Relaxed structures: P4/mmm TiAl(001) on R-3m AgInO2(01-12)

5 cells of TiAl(001) on 2 of AgInO2(01-12), with [2-10] along [2-1-10]; the film is strained by +4.9% and +4.4% in the plane and −4.6% along its normal. The learned potential PET-MAD placed the film on the substrate, for up to three pairs of terminations. DFT then relaxed up to 6 Å on each side of the interface, with the rest of the substrate held and the rest of the film rigid, and the same atoms of each slab alone.

The interface (18 Ag, 15 Al, 18 In, 36 O and 15 Ti atoms), relaxed in r2SCAN+rVV10:
102
Lattice="6.5509 0 0 0 6.5816 0 0 0 48" pbc="T T F"
O 3.275 2.051 7.126
O 6.55 2.051 7.126
Ag 0.001 0.081 7.818
Ag 3.276 0.081 7.818
In 1.637 3.17 7.765
In 4.913 3.17 7.765
O 0 4.594 8.227
O 3.275 4.594 8.227
O 1.638 2.88 9.897
O 4.913 2.88 9.897
In 0 4.196 10.399
In 3.276 4.196 10.399
Ag 1.64 0.893 10.484
Ag 4.916 0.893 10.484
O 1.638 5.473 11.015
O 4.913 5.473 11.015
O 0 3.678 12.528
O 3.276 3.678 12.528
Ag 0 1.691 13.124
Ag 3.276 1.691 13.124
In 1.638 4.982 13.124
In 4.913 4.982 13.124
O 0 6.286 13.72
O 3.276 6.286 13.72
O 1.638 4.493 15.245
O 4.913 4.493 15.245
Ag 1.638 2.506 15.841
Ag 4.913 2.506 15.841
In 0 5.797 15.841
In 3.276 5.797 15.841
O 1.638 0.519 16.437
O 4.913 0.519 16.437
O 0 5.309 17.962
O 3.276 5.309 17.962
In 1.638 0.031 18.558
In 4.913 0.031 18.558
Ag 0 3.321 18.558
Ag 3.276 3.321 18.558
O 0 1.334 19.154
O 3.276 1.334 19.154
O 1.638 6.123 20.679
O 4.913 6.123 20.679
In 0 0.846 21.275
In 3.276 0.846 21.275
Ag 1.638 4.136 21.275
Ag 4.913 4.136 21.275
O 1.638 2.15 21.871
O 4.913 2.15 21.871
O 0 0.357 23.396
O 3.276 0.357 23.396
In 1.638 1.661 23.992
In 4.913 1.661 23.992
Ag 0 4.952 23.992
Ag 3.276 4.952 23.992
O 0 2.964 24.588
O 3.276 2.964 24.588
O 1.673 1.174 26.139
O 4.883 1.195 26.177
Ag 4.941 5.668 26.279
Ag 1.646 5.726 26.576
In 0.011 2.401 26.7
In 3.243 2.525 26.737
O 4.948 3.718 27.187
O 1.545 3.745 27.273
Ag 4.883 0.777 28.876
O 0.492 1.67 29.046
In 4.758 4.585 29.102
O 3.264 2.875 29.274
In 1.224 3.895 29.391
Ag 2.386 6.522 29.391
Ti 0.347 1.41 30.858
Ti 3.373 2.39 31.059
Ti 4.45 6.356 31.495
O 6.492 6.031 31.63
Ti 5.826 4.031 31.676
O 3.726 4.386 31.692
Ti 1.841 5.231 31.796
Al 1.212 3.056 33.343
Al 2.57 0.702 33.368
Al 5.135 1.881 33.358
Al 6.407 5.991 33.548
Al 3.831 4.465 33.574
Ti 5.815 3.836 35.245
Ti 1.85 5.199 35.201
Ti 3.156 2.532 35.327
Ti 4.473 6.558 35.271
Ti 0.564 1.274 35.352
Al 2.517 0.591 37.205
Al 5.137 1.908 37.205
Al 1.206 3.224 37.205
Al 3.827 4.54 37.205
Al 6.447 5.857 37.205
Ti 0.55 1.247 39.141
Ti 3.17 2.564 39.141
Ti 5.791 3.88 39.141
Ti 1.86 5.196 39.141
Ti 4.481 6.513 39.141
Al 2.515 0.589 40.919
Al 5.135 1.905 40.919
Al 1.205 3.222 40.919
Al 3.825 4.538 40.919
Al 6.445 5.854 40.919

The strained slab of P4/mmm TiAl(001) alone (15 Al and 15 Ti atoms), relaxed in r2SCAN+rVV10:
30
Lattice="6.5509 0 0 0 6.5816 0 0 0 22.4" pbc="T T F"
Ti 0.551 1.241 6.479
Ti 3.171 2.558 6.479
Ti 5.79 3.876 6.479
Ti 1.859 5.194 6.479
Ti 4.48 6.507 6.479
Al 2.516 0.585 8.307
Al 5.136 1.901 8.306
Al 1.205 3.217 8.306
Al 3.825 4.534 8.307
Al 6.445 5.85 8.307
Ti 0.55 1.243 10.248
Ti 3.17 2.559 10.247
Ti 5.791 3.875 10.247
Ti 1.86 5.191 10.248
Ti 4.481 6.508 10.248
Al 2.515 0.585 12.153
Al 5.136 1.901 12.153
Al 1.205 3.217 12.153
Al 3.825 4.534 12.153
Al 6.446 5.85 12.153
Ti 0.549 1.241 14.088
Ti 3.169 2.557 14.088
Ti 5.789 3.873 14.088
Ti 1.859 5.19 14.088
Ti 4.479 6.506 14.088
Al 2.514 0.583 15.867
Al 5.134 1.899 15.867
Al 1.203 3.215 15.867
Al 3.824 4.532 15.867
Al 6.444 5.848 15.867
